Relaxed surfaces of CaCs6Sn8 (Pa-3)

Miller indices refer to the conventional cell with roughly a = 14.7 Å. A slab's termination, or an adsorbate's site, needn't be the most stable one. Unless it was free, the lattice is the bulk crystal's, which may come from another functional.

A (111) slab (8 Ca, 48 Cs and 64 Sn atoms), relaxed in r2SCAN:
120
Lattice="20.9482 0 0 10.4741 18.1417 0 0 0 34.9572" pbc="T T F"
Sn 0 0 8.437
Cs 19.302 3.644 8.921
Cs 29.089 14.894 8.921
Cs 14.453 17.745 8.921
Cs 23.167 8.317 10.159
Cs 16.567 12.062 10.159
Cs 23.11 15.905 10.159
Sn 19.21 0.143 10.793
Sn 0.993 1.434 10.793
Sn 11.22 16.565 10.793
Sn 17.103 6.694 11.05
Sn 27.548 11.465 11.05
Sn 18.194 18.125 11.05
Sn 19.955 6.571 11.518
Sn 26.228 13.995 11.518
Sn 16.662 15.716 11.518
Sn 18.681 9.168 11.726
Sn 24.616 11.594 11.726
Sn 19.547 15.521 11.726
Cs 8.161 3.79 12.126
Cs 13.586 5.173 12.126
Cs 9.675 9.179 12.126
Sn 13.263 1.178 12.429
Sn 4.862 6.067 12.429
Sn 13.297 10.897 12.429
Ca 10.279 0.074 13.021
Ca 15.745 8.865 13.021
Ca 5.399 9.203 13.021
Cs 4.296 0.96 13.227
Cs 17.969 3.241 13.227
Cs 9.157 13.941 13.227
Ca 0 0 13.469
Cs 22.327 4.425 13.675
Cs 13.617 14.735 13.675
Cs 26.901 17.124 13.675
Sn 18.263 7.046 13.854
Sn 26.663 12.293 13.854
Sn 17.918 16.944 13.854
Cs 21.732 9.087 14.267
Cs 17.952 12.919 14.267
Cs 23.16 14.277 14.267
Sn 11.578 2.691 14.444
Sn 7.015 6.769 14.444
Sn 12.829 8.682 14.444
Sn 14.441 2.314 14.842
Sn 5.258 4.478 14.842
Sn 11.724 11.349 14.842
Sn 25.059 7.126 15.16
Sn 14.59 11.018 15.16
Sn 23.195 18.139 15.16
Sn 20.558 1.706 16.156
Sn 30.14 16.951 16.156
Sn 12.146 17.627 16.156
Cs 8.152 2.332 16.493
Cs 14.852 5.894 16.493
Cs 8.418 9.916 16.493
Sn 20.948 12.094 16.496
Cs 17.845 9.29 17.112
Cs 24.929 10.81 17.112
Cs 20.071 16.184 17.112
Cs 16.968 1.285 17.845
Cs 3.103 2.805 17.845
Cs 11.352 14.052 17.845
Sn 0 0 18.461
Cs 12.531 2.179 18.464
Cs 6.096 6.2 18.464
Cs 12.796 9.762 18.464
Sn 21.338 10.389 18.801
Sn 19.276 12.61 18.801
Sn 22.23 13.285 18.801
Sn 6.358 1.076 19.798
Sn 16.837 4.968 19.798
Sn 8.227 12.097 19.798
Sn 9.224 0.745 20.115
Sn 15.691 7.616 20.115
Sn 6.507 9.78 20.115
Sn 8.119 3.413 20.514
Sn 13.933 5.325 20.514
Sn 9.37 9.404 20.514
Cs 20.164 3.007 20.691
Cs 29.21 15.959 20.691
Cs 13.47 17.317 20.691
Sn 23.633 5.049 21.104
Sn 13.504 13.292 21.104
Sn 25.707 17.943 21.104
Cs 19.569 7.67 21.282
Cs 25.47 13.113 21.282
Cs 17.806 15.501 21.282
Ca 20.948 12.094 21.488
Cs 23.928 8.854 21.73
Cs 16.652 11.134 21.73
Cs 22.265 16.295 21.73
Ca 15.55 2.892 21.936
Ca 5.203 3.23 21.936
Ca 10.669 12.021 21.936
Sn 7.651 1.197 22.528
Sn 16.086 6.028 22.528
Sn 7.685 10.917 22.528
Cs 11.273 2.916 22.831
Cs 7.363 6.921 22.831
Cs 12.787 8.305 22.831
Sn 17.28 0.5 23.231
Sn 2.267 2.926 23.231
Sn 11.875 14.715 23.231
Sn 21.942 5.523 23.439
Sn 14.76 14.52 23.439
Sn 26.142 16.241 23.439
Sn 14.349 0.629 23.907
Sn 3.845 5.401 23.907
Sn 13.229 12.112 23.907
Sn 19.955 10.66 24.164
Sn 22.687 11.952 24.164
Sn 20.203 13.671 24.164
Cs 4.381 0.033 24.798
Cs 18.729 3.778 24.798
Cs 8.312 14.331 24.798
Cs 22.594 8.45 26.036
Cs 16.969 12.491 26.036
Cs 23.281 15.342 26.036
Sn 20.948 12.094 26.52

A (100) slab (4 Ca, 24 Cs and 32 Sn atoms), relaxed in r2SCAN with the first 28 atoms held:
60
Lattice="14.8126 0 0 0 14.8126 0 0 0 31.1027" pbc="T T F"
Sn 2.938 1.173 12.405
Sn 4.468 8.58 12.405
Cs 11.065 2.55 12.523
Cs 11.154 9.956 12.523
Sn 0.557 2.938 13.022
Sn 6.85 10.345 13.022
Cs 6.732 3.658 14.398
Cs 0.675 11.065 14.398
Sn 2.894 2.894 14.742
Sn 4.512 10.3 14.742
Sn 1.173 0.557 14.786
Sn 6.233 7.963 14.786
Cs 2.55 6.732 15.506
Cs 4.856 14.138 15.506
Cs 9.956 6.732 15.596
Cs 12.263 14.138 15.596
Sn 8.58 0.557 16.316
Sn 13.639 7.963 16.316
Sn 10.3 2.894 16.361
Sn 11.919 10.3 16.361
Cs 14.138 3.658 16.704
Cs 8.081 11.065 16.704
Sn 7.963 2.938 18.081
Sn 14.256 10.345 18.081
Cs 3.658 2.55 18.58
Cs 3.748 9.956 18.58
Sn 10.345 1.173 18.698
Sn 11.874 8.58 18.698
Cs 9.814 0.889 8.6
Cs 12.405 8.295 8.6
Sn 10.584 4.691 8.986
Sn 8.729 6.884 8.951
Sn 11.635 12.097 8.986
Sn 13.49 14.29 8.951
Cs 14.169 3.274 9.289
Cs 8.05 10.681 9.289
Sn 8.146 4.452 10.587
Sn 14.073 11.858 10.587
Cs 4.021 4.723 11.165
Cs 3.386 12.129 11.165
Sn 10.414 6.268 11.443
Sn 11.805 13.675 11.443
Ca 7.431 7.363 11.847
Ca 14.788 14.77 11.847
Ca 0.024 7.363 19.256
Ca 7.382 14.77 19.256
Sn 3.008 6.268 19.66
Sn 4.398 13.675 19.66
Cs 11.427 4.723 19.938
Cs 10.792 12.129 19.938
Sn 0.74 4.452 20.515
Sn 6.666 11.858 20.515
Cs 6.763 3.274 21.814
Cs 0.643 10.681 21.814
Sn 3.177 4.691 22.117
Sn 4.229 12.097 22.117
Sn 1.322 6.884 22.151
Sn 6.084 14.29 22.151
Cs 2.407 0.889 22.503
Cs 4.999 8.295 22.503

A (210) slab (8 Ca, 48 Cs and 64 Sn atoms), relaxed in r2SCAN with the first 38 atoms held:
120
Lattice="14.8126 0 0 0 33.122 0 0 0 29.6288" pbc="T T F"
Cs 0.675 15.916 12.602
Cs 6.732 32.477 12.602
Sn 11.919 13.819 12.796
Sn 10.3 30.38 12.796
Sn 8.58 5.691 13.002
Sn 13.639 22.252 13.002
Sn 10.345 3.285 13.516
Cs 3.748 11.681 13.481
Sn 11.874 19.846 13.516
Cs 3.658 28.242 13.481
Sn 14.256 12.3 13.605
Cs 8.081 13.853 13.634
Sn 7.963 28.861 13.605
Cs 14.138 30.414 13.634
Cs 4.856 6.966 13.742
Cs 2.55 23.527 13.742
Cs 12.263 6.886 13.782
Cs 9.956 23.447 13.782
Ca 7.406 3.312 14.814
Ca 0 19.873 14.814
Cs 4.856 16.299 15.847
Cs 2.55 32.861 15.847
Cs 12.263 16.219 15.887
Cs 9.956 32.78 15.887
Cs 0.675 9.332 15.995
Sn 6.85 10.885 16.023
Cs 6.732 25.893 15.995
Sn 0.557 27.446 16.023
Sn 4.468 3.339 16.113
Cs 11.154 11.505 16.148
Sn 2.938 19.9 16.113
Cs 11.065 28.066 16.148
Sn 6.233 0.933 16.626
Sn 1.173 17.494 16.626
Sn 4.512 9.366 16.832
Sn 2.894 25.927 16.832
Cs 8.081 7.269 17.026
Cs 14.138 23.83 17.026
Ca 0.5 32.64 7.907
Cs 4.808 29.058 8.995
Cs 2.64 12.718 9.058
Sn 0.648 7.585 9.399
Sn 4.586 16.291 9.361
Sn 6.722 24.16 9.39
Sn 3.164 32.775 9.449
Cs 9.816 13.037 9.513
Cs 0.81 22.568 9.54
Cs 12.326 29.4 9.514
Cs 6.577 6.158 9.582
Cs 11.657 8.067 9.561
Cs 10.526 24.544 9.566
Sn 1.271 30.445 10.037
Sn 6.15 13.772 10.206
Sn 2.838 5.958 10.278
Sn 4.542 22.535 10.308
Cs 7.823 20.379 10.447
Cs 14.283 3.982 10.648
Sn 3.038 8.828 10.705
Sn 13.671 12.873 10.667
Sn 8.548 29.406 10.678
Cs 11.03 0.628 10.755
Sn 7.109 16.459 10.778
Cs 11.153 17.148 10.833
Sn 4.367 25.401 10.76
Sn 10.273 4.603 10.883
Sn 11.914 21.16 10.896
Sn 0.548 0.115 10.988
Ca 0.118 9.995 11.448
Ca 7.302 26.525 11.467
Sn 7.947 3.057 11.661
Sn 14.25 19.616 11.664
Cs 3.711 2.681 12.104
Sn 4.579 15.263 12.107
Cs 3.736 19.119 12.065
Sn 2.792 31.769 12.121
Sn 11.919 10.964 12.228
Sn 10.298 27.507 12.262
Sn 1.17 7.122 12.391
Sn 6.262 23.659 12.389
Sn 8.576 16.064 17.237
Sn 13.669 32.648 17.24
Sn 4.513 12.222 17.4
Sn 2.891 28.801 17.367
Sn 11.985 7.922 17.522
Cs 11.117 20.505 17.525
Sn 10.199 24.538 17.508
Cs 11.142 4.066 17.564
Sn 6.844 3.569 17.965
Sn 0.54 20.129 17.968
Ca 7.524 13.191 18.181
Ca 14.708 29.783 18.162
Sn 7.954 23.071 18.641
Sn 4.507 2.026 18.733
Sn 2.867 18.582 18.746
Cs 3.747 6.037 18.796
Sn 14.515 6.727 18.851
Sn 10.445 14.358 18.923
Cs 3.624 22.558 18.874
Sn 11.773 30.907 18.869
Sn 6.264 10.312 18.962
Cs 6.877 19.203 18.981
Sn 1.141 26.902 18.951
Cs 0.417 2.806 19.181
Sn 11.949 0.65 19.321
Sn 13.556 9.413 19.423
Sn 10.244 17.228 19.351
Sn 8.678 25.863 19.592
Cs 13.983 17.028 20.047
Cs 8.216 0.617 20.088
Cs 2.41 10.149 20.116
Cs 4.25 15.118 20.067
Cs 4.92 26.907 20.115
Cs 3.12 31.764 20.063
Sn 8.054 15.6 20.23
Sn 10.57 23.532 20.18
Sn 14.128 32.148 20.238
Sn 11.992 6.895 20.268
Cs 10.046 10.468 20.571
Cs 12.214 27.249 20.634
Ca 7.906 23.668 21.722

A (110) slab (4 Ca, 24 Cs and 32 Sn atoms), relaxed in r2SCAN with the first 26 atoms held:
60
Lattice="14.8126 0 0 0 20.9482 0 0 0 29.8025" pbc="T T F"
Sn 11.874 11.697 12.719
Cs 14.138 4.453 13.13
Cs 8.081 14.864 13.066
Sn 10.3 5.237 13.427
Sn 2.938 0.436 13.506
Sn 14.256 13.381 13.531
Cs 3.748 12.754 13.609
Sn 1.173 8.003 13.967
Cs 4.856 17.884 14.392
Cs 12.263 17.821 14.456
Cs 11.065 1.326 14.563
Sn 7.963 3.989 14.612
Sn 1.173 19.264 14.754
Sn 8.58 6.921 15.048
Sn 0.557 1.248 15.19
Cs 3.658 3.911 15.24
Cs 4.856 8.364 15.347
Cs 12.263 8.301 15.41
Sn 8.58 18.182 15.836
Cs 11.154 13.431 16.194
Sn 10.345 4.801 16.296
Sn 6.85 12.804 16.272
Sn 2.894 0 16.375
Cs 6.732 0.784 16.673
Cs 0.675 11.321 16.736
Sn 4.468 14.488 17.084
Sn 11.514 20.919 8.473
Cs 11.664 16.994 8.957
Sn 14.154 20.054 9.278
Cs 1.628 3.301 9.733
Sn 12.994 1.702 10.29
Sn 13.527 13.044 10.601
Cs 9.238 2.071 10.819
Cs 11.609 8.187 10.895
Sn 0.641 7.581 10.975
Sn 11.859 20.055 11.297
Cs 0.395 16.718 11.53
Cs 6.613 6.615 11.772
Sn 3.045 9.123 11.837
Ca 0.147 10.555 12.095
Sn 2.829 6.259 12.32
Ca 14.791 20.919 12.268
Sn 11.838 14.584 12.39
Sn 4.432 11.601 17.413
Ca 7.384 5.266 17.535
Sn 10.236 19.926 17.483
Ca 7.554 15.63 17.707
Sn 10.451 17.062 17.965
Cs 14.02 19.57 18.03
Cs 7.801 9.467 18.273
Sn 4.452 6.13 18.506
Sn 8.048 18.604 18.827
Cs 4.203 17.999 18.908
Cs 1.832 3.166 18.983
Sn 6.12 13.142 19.202
Sn 5.588 3.535 19.513
Cs 9.034 1.936 20.07
Sn 6.748 6.132 20.524
Cs 4.257 9.191 20.846
Sn 4.108 5.266 21.329
